Relaxed structures from a DFT study of atomic H adsorbed on Mo(110) precovered with 8.0 Cl per nm²

They can include metastable forms and reference structures, such as a clean host or a free molecule. Learned potentials proposed many of the starting structures, and made any amorphous part.

A slab (Cl9HMo64), relaxed in rev-vdW-DF2 with the first 32 atoms held:
74
Lattice="10.9074 0 0 -3.6358 10.2836 0 0 0 22.5" pbc="T T F"
Mo 0 0 6
Mo 2.727 0 6
Mo 5.454 0 6
Mo 8.181 0 6
Mo -0.909 2.571 6
Mo 1.818 2.571 6
Mo 4.545 2.571 6
Mo 7.272 2.571 6
Mo -1.818 5.142 6
Mo 0.909 5.142 6
Mo 3.636 5.142 6
Mo 6.363 5.142 6
Mo -2.727 7.713 6
Mo 0 7.713 6
Mo 2.727 7.713 6
Mo 5.454 7.713 6
Mo 0.909 1.285 8.226
Mo 3.636 1.285 8.226
Mo 6.363 1.285 8.226
Mo 9.089 1.285 8.226
Mo 0 3.856 8.226
Mo 2.727 3.856 8.226
Mo 5.454 3.856 8.226
Mo 8.181 3.856 8.226
Mo -0.909 6.427 8.226
Mo 1.818 6.427 8.226
Mo 4.545 6.427 8.226
Mo 7.272 6.427 8.226
Mo -1.818 8.998 8.226
Mo 0.909 8.998 8.226
Mo 3.636 8.998 8.226
Mo 6.363 8.998 8.226
Mo 1.821 2.58 10.437
Mo 4.551 2.562 10.449
Mo 0.918 5.127 10.423
Mo 6.343 5.162 10.421
Mo 2.736 7.698 10.413
Mo -3.623 10.275 10.45
Mo 2.707 0.004 10.491
Mo 5.462 0.002 10.488
Mo 8.181 0.006 10.466
Mo -0.884 2.571 10.482
Mo 7.268 2.564 10.488
Mo -1.811 5.143 10.469
Mo 3.666 5.152 10.47
Mo -0.038 7.728 10.484
Mo 5.436 7.699 10.48
Mo 8.174 7.723 10.473
Mo 2.698 3.801 12.512
Mo 8.123 3.905 12.545
Mo 6.406 9.059 12.53
Mo 3.639 1.252 12.632
Mo -0.844 6.374 12.568
Mo 1.827 6.474 12.6
Mo 0.94 8.96 12.558
Mo 0.931 1.268 12.684
Mo 6.362 1.286 12.658
Mo 9.109 1.335 12.652
Mo 5.476 3.866 12.684
Mo 4.548 6.436 12.679
Mo 7.285 6.404 12.674
Mo 3.594 8.953 12.677
Mo -0.027 3.823 12.76
Mo -1.839 9.004 12.907
H 0.447 5.555 13.698
Cl 7.668 0.276 14.559
Cl 5.097 2.275 14.601
Cl 1.538 2.983 14.585
Cl 9.205 3.231 14.635
Cl 5.821 5.529 14.616
Cl -2.062 7.041 14.591
Cl 3.129 7.265 14.609
Cl -3.408 10.016 14.628
Cl -0.09 9.694 14.654

A slab (Cl9HMo64), relaxed in rev-vdW-DF2 with the first 32 atoms held:
74
Lattice="10.9074 0 0 -3.6358 10.2836 0 0 0 22.5" pbc="T T F"
Mo 0 0 6
Mo 2.727 0 6
Mo 5.454 0 6
Mo 8.181 0 6
Mo -0.909 2.571 6
Mo 1.818 2.571 6
Mo 4.545 2.571 6
Mo 7.272 2.571 6
Mo -1.818 5.142 6
Mo 0.909 5.142 6
Mo 3.636 5.142 6
Mo 6.363 5.142 6
Mo -2.727 7.713 6
Mo 0 7.713 6
Mo 2.727 7.713 6
Mo 5.454 7.713 6
Mo 0.909 1.285 8.226
Mo 3.636 1.285 8.226
Mo 6.363 1.285 8.226
Mo 9.089 1.285 8.226
Mo 0 3.856 8.226
Mo 2.727 3.856 8.226
Mo 5.454 3.856 8.226
Mo 8.181 3.856 8.226
Mo -0.909 6.427 8.226
Mo 1.818 6.427 8.226
Mo 4.545 6.427 8.226
Mo 7.272 6.427 8.226
Mo -1.818 8.998 8.226
Mo 0.909 8.998 8.226
Mo 3.636 8.998 8.226
Mo 6.363 8.998 8.226
Mo 8.173 0.012 10.442
Mo 4.565 2.55 10.424
Mo 9.992 2.576 10.421
Mo 9.091 5.124 10.443
Mo -0.004 7.717 10.441
Mo 2.728 7.706 10.444
Mo 5.466 0.018 10.465
Mo 1.82 2.569 10.462
Mo 7.264 2.562 10.505
Mo 0.907 5.14 10.453
Mo 6.359 5.149 10.459
Mo 3.634 5.154 10.506
Mo -2.721 7.706 10.491
Mo 5.449 7.707 10.485
Mo -3.612 10.267 10.48
Mo -0.904 10.274 10.465
Mo 0.85 1.326 12.549
Mo 2.774 3.793 12.544
Mo 0.867 8.943 12.531
Mo 8.214 3.884 12.575
Mo -0.853 6.476 12.585
Mo 3.628 8.97 12.641
Mo 6.347 9.052 12.557
Mo 3.633 1.27 12.686
Mo 6.342 1.264 12.654
Mo 9.177 1.276 12.684
Mo 0.022 3.84 12.684
Mo 5.437 3.832 12.689
Mo 1.791 6.394 12.719
Mo 4.56 6.424 12.655
Mo 7.302 6.404 12.666
Mo -1.77 9.018 12.921
H 8.678 5.592 13.659
Cl 7.7 0.313 14.553
Cl 2.013 0.694 14.609
Cl 5.084 2.159 14.618
Cl 9.363 3.093 14.617
Cl 1.6 4.531 14.585
Cl 5.782 5.425 14.61
Cl 3.26 7.387 14.589
Cl -0.224 7.917 14.629
Cl 7.374 8.266 14.628

A slab (Cl9HMo64), relaxed in rev-vdW-DF2 with the first 32 atoms held:
74
Lattice="10.9074 0 0 -3.6358 10.2836 0 0 0 22.5" pbc="T T F"
Mo 0 0 6
Mo 2.727 0 6
Mo 5.454 0 6
Mo 8.181 0 6
Mo -0.909 2.571 6
Mo 1.818 2.571 6
Mo 4.545 2.571 6
Mo 7.272 2.571 6
Mo -1.818 5.142 6
Mo 0.909 5.142 6
Mo 3.636 5.142 6
Mo 6.363 5.142 6
Mo -2.727 7.713 6
Mo 0 7.713 6
Mo 2.727 7.713 6
Mo 5.454 7.713 6
Mo 0.909 1.285 8.226
Mo 3.636 1.285 8.226
Mo 6.363 1.285 8.226
Mo 9.089 1.285 8.226
Mo 0 3.856 8.226
Mo 2.727 3.856 8.226
Mo 5.454 3.856 8.226
Mo 8.181 3.856 8.226
Mo -0.909 6.427 8.226
Mo 1.818 6.427 8.226
Mo 4.545 6.427 8.226
Mo 7.272 6.427 8.226
Mo -1.818 8.998 8.226
Mo 0.909 8.998 8.226
Mo 3.636 8.998 8.226
Mo 6.363 8.998 8.226
Mo 4.563 2.574 10.431
Mo 9.084 5.146 10.396
Mo 6.364 5.17 10.442
Mo 5.461 7.708 10.403
Mo 8.154 7.702 10.442
Mo -0.906 10.266 10.431
Mo 5.439 0.01 10.528
Mo 8.162 0.022 10.509
Mo 10.901 0 10.458
Mo -0.896 2.555 10.501
Mo 1.834 2.56 10.453
Mo 7.276 2.571 10.472
Mo 0.928 5.135 10.5
Mo 3.634 5.148 10.458
Mo 0.002 7.709 10.472
Mo 2.7 7.723 10.509
Mo 5.431 3.816 12.498
Mo -1.787 9.034 12.499
Mo 3.638 1.285 12.608
Mo 9.101 1.267 12.636
Mo -0.064 3.902 12.57
Mo 8.183 3.862 12.64
Mo -0.913 6.423 12.64
Mo 1.839 6.423 12.636
Mo 7.34 6.379 12.601
Mo 3.697 8.955 12.571
Mo 0.949 1.321 12.686
Mo 2.705 3.806 12.686
Mo 4.577 6.491 12.677
Mo 6.313 8.946 12.677
Mo 6.349 1.325 12.892
Mo 0.867 8.999 12.892
H 8.555 5.52 13.75
Cl 10.388 0.245 14.557
Cl 8.04 2.392 14.629
Cl 4.831 2.502 14.591
Cl 1.083 3.09 14.611
Cl 3.231 5.549 14.557
Cl 0.425 7.048 14.629
Cl 6.175 7.202 14.602
Cl -0.748 10.039 14.591
Cl 2.632 9.708 14.65

A slab (Cl9HMo64), relaxed in rev-vdW-DF2 with the first 32 atoms held:
74
Lattice="10.9074 0 0 -3.6358 10.2836 0 0 0 22.5" pbc="T T F"
Mo 0 0 6
Mo 2.727 0 6
Mo 5.454 0 6
Mo 8.181 0 6
Mo -0.909 2.571 6
Mo 1.818 2.571 6
Mo 4.545 2.571 6
Mo 7.272 2.571 6
Mo -1.818 5.142 6
Mo 0.909 5.142 6
Mo 3.636 5.142 6
Mo 6.363 5.142 6
Mo -2.727 7.713 6
Mo 0 7.713 6
Mo 2.727 7.713 6
Mo 5.454 7.713 6
Mo 0.909 1.285 8.226
Mo 3.636 1.285 8.226
Mo 6.363 1.285 8.226
Mo 9.089 1.285 8.226
Mo 0 3.856 8.226
Mo 2.727 3.856 8.226
Mo 5.454 3.856 8.226
Mo 8.181 3.856 8.226
Mo -0.909 6.427 8.226
Mo 1.818 6.427 8.226
Mo 4.545 6.427 8.226
Mo 7.272 6.427 8.226
Mo -1.818 8.998 8.226
Mo 0.909 8.998 8.226
Mo 3.636 8.998 8.226
Mo 6.363 8.998 8.226
Mo 8.196 0 10.423
Mo 10.879 0.016 10.405
Mo -0.89 2.572 10.39
Mo 2.724 7.696 10.385
Mo 5.447 0.001 10.499
Mo 1.837 2.562 10.464
Mo 4.562 2.57 10.532
Mo 7.274 2.569 10.49
Mo -1.813 5.134 10.485
Mo 0.899 5.141 10.455
Mo 3.637 5.135 10.478
Mo 6.35 5.16 10.469
Mo 0.003 7.711 10.514
Mo 5.446 7.742 10.452
Mo 8.165 7.717 10.47
Mo -0.908 10.281 10.472
Mo -1.975 9.072 12.519
Mo 6.462 1.206 12.583
Mo 0.965 1.323 12.645
Mo 9.295 1.402 12.604
Mo 0.031 3.769 12.607
Mo 2.719 3.928 12.579
Mo 7.279 6.396 12.6
Mo 1.876 6.554 12.611
Mo 3.458 8.831 12.569
Mo 8.081 3.916 12.662
Mo 4.604 6.377 12.672
Mo -0.883 6.463 12.726
Mo 6.272 9.029 12.666
Mo 3.69 1.194 12.825
Mo 5.52 3.791 12.775
Mo 0.752 9.071 12.814
H 8.555 5.565 13.725
Cl 4.578 10.268 14.324
Cl 0.584 5.353 14.472
Cl 5.355 1.965 14.624
Cl 9.312 2.995 14.601
Cl 4.07 4.807 14.592
Cl 6.2 7.387 14.605
Cl 2.219 8.146 14.647
Cl -0.978 8.262 14.588
Cl 2.104 1.419 14.799

A slab (Cl9Mo64), relaxed in rev-vdW-DF2 with the first 32 atoms held:
73
Lattice="10.9074 0 0 -3.6358 10.2836 0 0 0 22.5" pbc="T T F"
Mo 0 0 6
Mo 2.727 0 6
Mo 5.454 0 6
Mo 8.181 0 6
Mo -0.909 2.571 6
Mo 1.818 2.571 6
Mo 4.545 2.571 6
Mo 7.272 2.571 6
Mo -1.818 5.142 6
Mo 0.909 5.142 6
Mo 3.636 5.142 6
Mo 6.363 5.142 6
Mo -2.727 7.713 6
Mo 0 7.713 6
Mo 2.727 7.713 6
Mo 5.454 7.713 6
Mo 0.909 1.285 8.226
Mo 3.636 1.285 8.226
Mo 6.363 1.285 8.226
Mo 9.089 1.285 8.226
Mo 0 3.856 8.226
Mo 2.727 3.856 8.226
Mo 5.454 3.856 8.226
Mo 8.181 3.856 8.226
Mo -0.909 6.427 8.226
Mo 1.818 6.427 8.226
Mo 4.545 6.427 8.226
Mo 7.272 6.427 8.226
Mo -1.818 8.998 8.226
Mo 0.909 8.998 8.226
Mo 3.636 8.998 8.226
Mo 6.363 8.998 8.226
Mo 1.814 2.584 10.445
Mo 0.917 5.124 10.411
Mo 6.353 5.16 10.432
Mo 2.734 7.696 10.429
Mo -3.617 10.271 10.442
Mo 2.705 0.009 10.497
Mo 5.457 0.005 10.493
Mo 8.175 0.012 10.453
Mo -0.89 2.579 10.483
Mo 4.545 2.568 10.456
Mo 7.247 2.57 10.472
Mo -1.811 5.139 10.472
Mo 3.667 5.154 10.471
Mo -2.727 7.722 10.467
Mo -0.029 7.728 10.479
Mo 5.435 7.702 10.476
Mo 2.651 3.839 12.525
Mo 6.401 9.036 12.539
Mo 3.634 1.27 12.625
Mo 9.05 1.266 12.566
Mo 8.154 3.881 12.57
Mo -0.782 6.358 12.554
Mo 1.796 6.468 12.597
Mo 0.941 8.97 12.565
Mo 0.87 1.281 12.69
Mo 6.353 1.309 12.68
Mo 5.474 3.869 12.685
Mo 4.56 6.442 12.671
Mo 7.274 6.429 12.661
Mo 3.612 8.995 12.695
Mo -0.051 3.848 12.776
Mo -1.855 8.998 12.881
Cl 7.71 0.352 14.577
Cl 5.08 2.297 14.611
Cl 1.508 2.978 14.584
Cl 5.833 5.542 14.61
Cl -2.001 7.036 14.555
Cl 3.107 7.292 14.577
Cl -0.117 9.734 14.633
Cl -3.403 9.996 14.618
Cl 9.225 3.621 14.753
